Relaxed structures: I-42d CuInSe2(101) on R-3c Cr2O3(01-12)

2 cells of CuInSe2(101) on 3 of Cr2O3(01-12), with [1-1-1] along [20-2-1]; the film is strained by +4.4% and +1.5% in the plane and −2.7% along its normal. The learned potential PET-MAD placed the film on the substrate, for up to three pairs of terminations. DFT then relaxed up to 6 Å on each side of the interface, with the rest of the substrate held and the rest of the film rigid, and the same atoms of each slab alone.

The interface (60 Cr, 20 Cu, 20 In, 90 O and 40 Se atoms), relaxed in r2SCAN+rVV10:
230
Lattice="4.943 5.364 0 -9.886 5.364 0 0 0 56" pbc="T T F"
O -4.198 3.84 6.751
O 0.745 3.84 6.751
O -8.155 6.523 6.751
O -3.212 6.523 6.751
O 1.731 6.523 6.751
O -4.198 9.204 6.751
Cr 0.157 0.255 7.169
Cr -2.625 2.937 7.17
Cr 2.318 2.937 7.17
Cr -4.786 5.619 7.169
Cr 0.157 5.619 7.169
Cr -2.625 8.301 7.17
O -0.959 1.758 7.727
O -6.452 4.441 7.727
O -1.509 4.441 7.727
O 3.434 4.441 7.727
O -5.902 7.122 7.727
O -0.959 7.122 7.727
Cr -4.975 3.255 8.54
Cr -0.032 3.255 8.54
Cr -7.38 5.938 8.541
Cr -2.437 5.938 8.541
Cr 2.506 5.938 8.541
Cr -4.975 8.619 8.54
O -3.241 2.498 8.982
O 1.702 2.498 8.982
O -9.113 5.18 8.982
O -4.17 5.18 8.982
O 0.773 5.18 8.982
O -3.241 7.862 8.982
O -5.705 3.41 10.32
O -0.762 3.41 10.32
O -6.651 6.092 10.321
O -1.708 6.092 10.321
O 3.235 6.092 10.321
O -5.705 8.774 10.32
Cr -2.473 2.636 10.716
Cr -4.941 5.317 10.715
Cr 0.002 5.317 10.715
Cr -7.416 8 10.716
Cr -2.473 8 10.716
Cr -4.941 10.681 10.715
O 0.951 1.416 11.473
O -3.422 4.098 11.473
O 1.52 4.098 11.473
O -3.992 6.78 11.473
O 0.951 6.78 11.473
O -3.423 9.462 11.473
Cr -4.943 2.978 12.177
Cr 0 2.978 12.177
Cr -7.415 5.66 12.177
Cr -2.472 5.66 12.177
Cr 2.471 5.66 12.177
Cr -4.943 8.342 12.177
O -1.711 2.116 12.588
O -5.703 4.798 12.588
O -0.76 4.798 12.588
O 4.183 4.798 12.588
O -6.654 7.48 12.588
O -1.711 7.48 12.588
O -4.183 2.993 13.983
O 0.76 2.993 13.983
O -8.175 5.675 13.983
O -3.232 5.675 13.983
O 1.711 5.675 13.983
O -4.183 8.357 13.983
Cr -2.471 2.131 14.394
Cr -4.943 4.813 14.394
Cr 0 4.813 14.394
Cr -7.415 7.495 14.394
Cr -2.471 7.495 14.394
Cr -4.943 10.177 14.394
O -0.951 1.011 15.098
O -6.463 3.693 15.098
O -1.52 3.693 15.098
O -5.894 6.375 15.098
O -0.951 6.375 15.098
O -6.464 9.057 15.098
Cr 0 2.573 15.802
Cr -7.415 5.255 15.802
Cr -2.472 5.256 15.802
Cr 2.471 5.256 15.802
Cr -4.943 7.938 15.802
Cr 0 7.938 15.802
O -4.183 4.394 16.213
O 0.76 4.394 16.213
O -8.175 7.076 16.213
O -3.232 7.076 16.213
O 1.711 7.076 16.213
O -4.183 9.758 16.213
O -0.76 2.588 17.608
O -6.654 5.27 17.608
O -1.711 5.27 17.608
O 3.232 5.27 17.608
O -5.703 7.952 17.608
O -0.76 7.952 17.608
Cr -2.471 1.727 18.019
Cr -4.943 4.409 18.019
Cr 0 4.409 18.019
Cr -7.415 7.091 18.019
Cr -2.472 7.091 18.019
Cr -4.943 9.773 18.019
O -3.426 3.283 18.709
O 1.518 3.286 18.732
O -8.934 5.971 18.725
O -3.993 5.974 18.707
O 0.953 5.97 18.717
O -3.422 8.656 18.716
Cr -0.006 2.167 19.44
Cr -2.464 4.842 19.398
Cr -7.406 4.855 19.411
Cr 2.47 4.857 19.438
Cr -4.953 7.536 19.4
Cr -0.006 7.526 19.402
O -5.708 3.989 19.811
O -0.76 3.979 19.836
O -6.65 6.669 19.836
O -1.701 6.654 19.817
O -5.707 9.363 19.82
O -1.712 1.3 19.869
O -3.255 4.844 21.16
O -8.138 4.896 21.233
O 0.775 7.522 21.197
O -4.178 7.552 21.17
O 0.777 2.153 21.257
O 1.722 4.883 21.259
Cr -4.937 3.997 21.617
Cr -2.499 6.629 21.618
Cr -4.932 9.407 21.638
Cr 0.017 3.984 21.674
Cr -7.363 6.69 21.663
Cr 2.492 6.674 21.705
O -1.539 8.218 22.231
O -0.989 5.526 22.345
O -6.442 8.279 22.296
O -1.486 2.85 22.395
O -5.842 5.576 22.358
O 4.014 5.587 22.441
Cr -7.391 4.391 22.945
Cr -0.046 7.125 22.895
Cr -4.827 7.185 22.944
Cr -2.575 4.423 22.997
Cr 0.117 1.804 23.092
Cr 2.458 4.433 23.079
O -4.05 8.919 23.296
O -4.237 3.506 23.38
O 0.81 3.56 23.407
O -3.277 6.219 23.386
O -8.056 6.225 23.522
O 1.624 6.274 23.549
Se -6.18 8.931 25.1
Se -1.911 3.961 25.268
In -3.645 2.047 25.421
In -7.333 6.717 25.545
Se -1.415 7.932 25.613
Se 0.16 1.903 26.14
In -2.942 5.927 26.509
In 4.033 5.107 27.104
Se -5.507 5.907 27.301
Se 1.577 5.85 27.533
Cu -6.581 3.745 27.755
Cu 0.38 3.67 27.931
Se -1.888 4.306 28.549
Se -4.026 9.438 28.618
Cu -5.519 7.518 29.129
Cu -3.058 2.262 29.189
Se 2.006 2.779 29.565
Se -0.46 8.142 29.632
In -9.157 6.003 30.441
In -1.743 6.003 30.441
Se -1.774 1.299 31.043
Se -4.245 6.663 31.043
In -5.45 4.403 31.674
In 1.964 4.403 31.674
Se -7.95 4.866 32.469
Se -0.536 4.866 32.469
Cu -1.754 2.799 32.954
Cu -4.226 8.163 32.954
Se -4.115 3.147 33.56
Se -6.587 8.511 33.56
Cu -7.918 6.564 34.206
Cu -0.503 6.564 34.206
Se -0.398 1.71 34.66
Se -2.87 7.074 34.66
In -4.2 4.936 35.478
In 3.214 4.936 35.478
Se -6.703 5.597 36.08
Se 0.712 5.597 36.08
In -0.493 3.337 36.711
In -2.965 8.701 36.711
Se -2.993 3.799 37.507
Se -5.465 9.163 37.507
Cu -6.683 7.096 37.991
Cu 0.731 7.096 37.991
Se 0.842 2.08 38.598
Se -1.63 7.444 38.598
Cu -2.961 5.497 39.243
Cu 4.454 5.497 39.243
Se -5.328 6.008 39.697
Se 2.087 6.008 39.697
In -6.658 3.87 40.516
In 0.757 3.87 40.516
Se -1.746 4.53 41.117
Se -4.217 9.894 41.117
In -2.951 2.27 41.748
In -5.422 7.634 41.748
Se 1.964 2.732 42.544
Se -0.508 8.096 42.544
Cu -9.141 6.03 43.028
Cu -1.726 6.03 43.028
Se -1.616 1.013 43.635
Se -4.087 6.377 43.635
Cu -5.419 4.431 44.28
Cu 1.996 4.431 44.28
Se -7.74 4.978 44.718
Se -0.325 4.978 44.718
In -1.538 2.812 45.547
In -4.01 8.176 45.547
Se -4.082 3.397 46.044
Se -6.553 8.761 46.044
In -7.732 6.522 46.867
In -0.317 6.522 46.867
Se -0.398 1.559 47.542
Se -2.869 6.923 47.542
Cu -4.844 4.899 47.615
Cu 2.571 4.899 47.615
Cu 0.29 3.62 48.235
Cu -2.182 8.983 48.235
Se -6.519 5.675 48.973
Se 0.896 5.675 48.973

The strained slab of I-42d CuInSe2(101) alone (20 Cu, 20 In and 40 Se atoms), relaxed in r2SCAN+rVV10:
80
Lattice="4.943 5.364 0 -9.886 5.364 0 0 0 38.4" pbc="T T F"
Se -3.103 3.844 7.059
Se -5.574 9.208 7.061
Se 0.471 2.449 8.24
Se -2.001 7.813 8.238
In -6.881 7.562 8.428
In 0.534 7.563 8.428
In -3.075 5.558 8.961
In 4.34 5.558 8.962
Se -5.592 5.891 9.888
Se 1.822 5.891 9.888
Cu -6.852 3.792 10.24
Cu 0.562 3.792 10.242
Se -1.753 4.313 10.901
Se -4.223 9.677 10.902
Cu -3.049 2.339 11.518
Cu -5.521 7.704 11.518
Se 2.006 2.864 11.998
Se -0.466 8.228 11.998
In -9.169 6.098 12.809
In -1.755 6.098 12.809
Se -1.786 1.395 13.411
Se -4.257 6.759 13.411
In -5.462 4.499 14.042
In 1.952 4.499 14.042
Se -7.962 4.961 14.837
Se -0.548 4.961 14.837
Cu -1.766 2.894 15.322
Cu -4.238 8.259 15.322
Se -4.127 3.242 15.928
Se -6.598 8.606 15.928
Cu -7.93 6.659 16.574
Cu -0.515 6.659 16.574
Se -0.41 1.806 17.028
Se -2.882 7.17 17.028
In -4.212 5.032 17.846
In 3.202 5.032 17.846
Se -6.715 5.692 18.448
Se 0.7 5.692 18.448
In -0.505 3.432 19.079
In -2.977 8.796 19.079
Se -3.005 3.894 19.874
Se -5.477 9.258 19.874
Cu -6.695 7.192 20.359
Cu 0.719 7.192 20.359
Se 0.83 2.175 20.966
Se -1.641 7.539 20.966
Cu -2.973 5.593 21.611
Cu 4.442 5.593 21.611
Se -5.34 6.103 22.065
Se 2.075 6.103 22.065
In -6.67 3.965 22.884
In 0.745 3.965 22.884
Se -1.758 4.625 23.485
Se -4.229 9.989 23.485
In -2.963 2.365 24.116
In -5.434 7.729 24.116
Se 1.952 2.827 24.912
Se -0.52 8.191 24.912
Cu -9.153 6.125 25.396
Cu -1.738 6.125 25.396
Se -1.627 1.109 26.003
Se -4.099 6.473 26.003
Cu -5.431 4.526 26.648
Cu 1.984 4.526 26.648
Se -7.752 5.073 27.086
Se -0.337 5.073 27.086
In -1.55 2.907 27.915
In -4.022 8.271 27.915
Se -4.094 3.492 28.412
Se -6.565 8.856 28.412
In -7.744 6.617 29.235
In -0.329 6.617 29.235
Se -0.41 1.655 29.91
Se -2.881 7.019 29.91
Cu -4.856 4.994 29.983
Cu 2.559 4.994 29.983
Cu 0.278 3.715 30.603
Cu -2.194 9.079 30.603
Se -6.531 5.771 31.341
Se 0.884 5.771 31.341

The interface (60 Cr, 20 Cu, 20 In, 90 O and 40 Se atoms), relaxed in r2SCAN+rVV10:
230
Lattice="4.943 5.364 0 -9.886 5.364 0 0 0 56" pbc="T T F"
O -4.198 3.84 6.748
O 0.745 3.84 6.748
O -8.155 6.523 6.748
O -3.212 6.523 6.748
O 1.731 6.523 6.748
O -4.198 9.204 6.748
Cr 0.157 0.255 7.167
Cr -2.625 2.937 7.168
Cr 2.318 2.937 7.168
Cr -4.786 5.619 7.167
Cr 0.157 5.619 7.167
Cr -2.625 8.301 7.168
O -0.959 1.758 7.724
O -6.452 4.441 7.724
O -1.509 4.441 7.724
O 3.434 4.441 7.724
O -5.902 7.122 7.724
O -0.959 7.122 7.724
Cr -4.975 3.255 8.537
Cr -0.032 3.255 8.537
Cr -7.38 5.938 8.538
Cr -2.437 5.938 8.538
Cr 2.506 5.938 8.538
Cr -4.975 8.619 8.537
O -3.241 2.498 8.98
O 1.702 2.498 8.98
O -9.113 5.18 8.98
O -4.17 5.18 8.98
O 0.773 5.18 8.98
O -3.241 7.862 8.98
O -5.705 3.41 10.318
O -0.762 3.41 10.318
O -6.651 6.092 10.319
O -1.708 6.092 10.319
O 3.235 6.092 10.319
O -5.705 8.774 10.318
Cr -2.473 2.636 10.713
Cr -4.941 5.317 10.712
Cr 0.002 5.317 10.712
Cr -7.416 8 10.713
Cr -2.473 8 10.713
Cr -4.941 10.681 10.712
O 0.951 1.416 11.471
O -3.422 4.098 11.471
O 1.52 4.098 11.471
O -3.992 6.78 11.471
O 0.951 6.78 11.471
O -3.423 9.462 11.471
Cr -4.943 2.978 12.174
Cr 0 2.978 12.174
Cr -7.415 5.66 12.174
Cr -2.472 5.66 12.174
Cr 2.471 5.66 12.174
Cr -4.943 8.342 12.174
O -1.711 2.116 12.586
O -5.703 4.798 12.586
O -0.76 4.798 12.586
O 4.183 4.798 12.586
O -6.654 7.48 12.586
O -1.711 7.48 12.586
O -4.183 2.993 13.98
O 0.76 2.993 13.98
O -8.175 5.675 13.98
O -3.232 5.675 13.98
O 1.711 5.675 13.98
O -4.183 8.357 13.98
Cr -2.471 2.131 14.392
Cr -4.943 4.813 14.392
Cr 0 4.813 14.392
Cr -7.415 7.495 14.392
Cr -2.471 7.495 14.392
Cr -4.943 10.177 14.392
O -0.951 1.011 15.095
O -6.463 3.693 15.095
O -1.52 3.693 15.095
O -5.894 6.375 15.095
O -0.951 6.375 15.095
O -6.464 9.057 15.095
Cr 0 2.573 15.799
Cr -7.415 5.255 15.799
Cr -2.472 5.256 15.799
Cr 2.471 5.256 15.799
Cr -4.943 7.938 15.799
Cr 0 7.938 15.799
O -4.183 4.394 16.21
O 0.76 4.394 16.21
O -8.175 7.076 16.21
O -3.232 7.076 16.21
O 1.711 7.076 16.21
O -4.183 9.758 16.21
O -0.76 2.588 17.605
O -6.654 5.27 17.605
O -1.711 5.27 17.605
O 3.232 5.27 17.605
O -5.703 7.952 17.605
O -0.76 7.952 17.605
Cr -2.471 1.727 18.016
Cr -4.943 4.409 18.016
Cr 0 4.409 18.016
Cr -7.415 7.091 18.016
Cr -2.472 7.091 18.016
Cr -4.943 9.773 18.016
O -3.423 3.287 18.716
O 1.521 3.295 18.718
O -8.936 5.975 18.716
O -3.988 5.969 18.715
O 0.953 5.969 18.718
O -3.424 8.653 18.71
Cr 0.001 2.176 19.428
Cr -2.459 4.845 19.411
Cr -7.407 4.852 19.398
Cr 2.476 4.858 19.419
Cr -4.954 7.532 19.396
Cr -0.006 7.529 19.417
O -1.709 1.311 19.839
O -5.717 3.98 19.811
O -6.647 6.67 19.81
O -1.707 6.659 19.832
O -5.714 9.352 19.824
O -0.761 3.985 19.856
O 0.758 2.208 21.227
O -3.241 4.841 21.204
O -8.188 4.868 21.187
O 1.705 4.883 21.234
O -4.194 7.544 21.185
O 0.751 7.524 21.22
Cr -4.963 3.971 21.636
Cr -7.42 6.695 21.634
Cr -2.483 6.664 21.647
Cr -4.952 9.375 21.644
Cr -2.461 1.347 21.663
Cr -0.019 3.996 21.692
O -5.903 5.551 22.321
O -1.551 8.233 22.323
O -6.48 8.27 22.345
O -1.512 2.884 22.435
O -0.995 5.541 22.398
O 4.007 5.579 22.374
Cr -7.489 4.457 22.93
Cr -4.932 7.134 22.913
Cr -2.609 4.435 22.978
Cr 2.438 4.484 22.972
Cr -0.019 7.142 23.042
Cr 0.12 1.733 23.092
O -4.227 3.555 23.386
O -8.114 6.223 23.374
O -3.344 6.215 23.384
O 1.668 6.246 23.433
O -4.146 8.895 23.387
O 0.838 3.58 23.489
Cu -2.535 1.611 25.026
Cu -3.471 7.546 25.077
Cu 0.813 3.816 25.412
Se -1.189 7.176 25.354
Se -0.273 1.589 25.533
Se -5.44 8.183 26.153
Se -3.15 3.42 26.438
Cu -5.435 3.611 26.639
In -9.327 5.069 27.024
In -1.547 5.368 27.161
Se 0.919 4.562 27.63
Se -6.877 4.747 27.952
In 2.048 6.909 28.314
In -5.388 6.858 28.375
Se -0.476 0.944 29.159
Se -2.918 6.347 29.182
Cu 0.713 3.032 29.599
Cu -1.731 8.4 29.67
Se -4.353 2.684 30.24
Se -6.824 8.048 30.24
Cu -3.021 4.63 30.886
Cu -5.493 9.994 30.886
Se -0.655 4.12 31.34
Se -3.126 9.484 31.34
In -6.739 6.258 32.158
In 0.676 6.258 32.158
Se -4.236 5.598 32.76
Se 3.178 5.598 32.76
In -0.56 2.494 33.391
In -3.031 7.858 33.391
Se -7.946 7.396 34.186
Se -0.531 7.396 34.186
Cu -4.256 4.098 34.67
Cu 3.159 4.098 34.67
Se -1.895 3.75 35.277
Se -4.367 9.114 35.277
Cu -7.978 5.697 35.923
Cu -0.564 5.697 35.923
Se -5.612 5.187 36.377
Se 1.803 5.187 36.377
In -1.81 1.961 37.195
In -4.281 7.325 37.195
Se 0.693 1.3 37.797
Se -1.779 6.664 37.797
In -5.517 3.56 38.428
In 1.898 3.56 38.428
Se -3.017 3.098 39.223
Se -5.488 8.462 39.223
Cu -9.213 5.165 39.708
Cu -1.798 5.165 39.708
Se -6.852 4.817 40.315
Se 0.562 4.817 40.315
Cu -5.521 6.764 40.96
Cu 1.894 6.764 40.96
Se -0.683 0.889 41.414
Se -3.154 6.254 41.414
In 0.648 3.027 42.232
In -1.824 8.391 42.232
Se -4.264 2.367 42.834
Se -6.736 7.731 42.834
In -3.059 4.627 43.465
In -5.531 9.991 43.465
Se -0.598 4.134 44.256
Se -3.069 9.498 44.256
Cu -6.804 6.209 44.757
Cu 0.611 6.209 44.757
Se -4.451 5.825 45.337
Se 2.963 5.825 45.337
Cu -0.801 2.502 46.066
Cu -3.273 7.866 46.066
Se 1.614 1.979 46.365
Se -0.857 7.343 46.365
In -4.363 4.049 47.302
In 3.052 4.049 47.302
In -7.801 5.271 47.805
In -0.386 5.271 47.805
Se -1.973 3.291 48.026
Se -4.445 8.655 48.026
Se -5.712 5.143 49.184
Se 1.703 5.143 49.184

The strained slab of I-42d CuInSe2(101) alone (20 Cu, 20 In and 40 Se atoms), relaxed in r2SCAN+rVV10:
80
Lattice="4.943 5.364 0 -9.886 5.364 0 0 0 38.4" pbc="T T F"
Se -1.647 6.776 7.046
Se 0.882 1.404 7.052
Cu -1.064 2.324 7.771
Cu -3.606 7.681 7.761
Cu 1.333 3.162 8.425
Cu -1.226 8.533 8.419
Se -3.078 3.142 8.467
Se -5.599 8.528 8.484
In -9.177 5.335 9.187
In -1.76 5.33 9.18
Se -6.722 4.683 10.022
Se 0.701 4.684 10.002
In -5.381 6.918 10.53
In 2.035 6.917 10.53
Se -0.469 0.966 11.335
Se -2.941 6.324 11.329
Cu 0.701 3.042 11.803
Cu -1.772 8.394 11.814
Se -4.376 2.677 12.412
Se -6.847 8.041 12.412
Cu -3.044 4.624 13.058
Cu -5.516 9.988 13.058
Se -0.678 4.114 13.512
Se -3.149 9.478 13.512
In -6.762 6.252 14.33
In 0.652 6.252 14.33
Se -4.26 5.592 14.932
Se 3.155 5.592 14.932
In -0.583 2.488 15.563
In -3.055 7.852 15.563
Se -7.969 7.389 16.358
Se -0.554 7.389 16.358
Cu -4.279 4.092 16.843
Cu 3.135 4.092 16.843
Se -1.918 3.744 17.449
Se -4.39 9.108 17.449
Cu -8.001 5.691 18.095
Cu -0.587 5.691 18.095
Se -5.635 5.181 18.549
Se 1.78 5.181 18.549
In -1.833 1.954 19.367
In -4.304 7.319 19.367
Se 0.67 1.294 19.969
Se -1.802 6.658 19.969
In -5.54 3.554 20.6
In 1.875 3.554 20.6
Se -3.04 3.092 21.395
Se -5.512 8.456 21.395
Cu -9.236 5.159 21.88
Cu -1.821 5.159 21.88
Se -6.875 4.811 22.486
Se 0.539 4.811 22.486
Cu -5.544 6.758 23.132
Cu 1.871 6.758 23.132
Se -0.706 0.883 23.586
Se -3.177 6.247 23.586
In 0.624 3.021 24.404
In -1.847 8.385 24.404
Se -4.287 2.361 25.006
Se -6.759 7.725 25.006
In -3.082 4.621 25.637
In -5.554 9.985 25.637
Se -0.621 4.128 26.428
Se -3.092 9.492 26.428
Cu -6.827 6.203 26.929
Cu 0.588 6.203 26.929
Se -4.474 5.819 27.509
Se 2.94 5.819 27.509
Cu -0.824 2.496 28.238
Cu -3.296 7.86 28.238
Se 1.591 1.973 28.537
Se -0.88 7.337 28.537
In -4.386 4.043 29.474
In 3.028 4.043 29.474
In -7.824 5.264 29.977
In -0.409 5.265 29.977
Se -1.996 3.284 30.198
Se -4.468 8.648 30.198
Se -5.735 5.136 31.356
Se 1.68 5.136 31.356
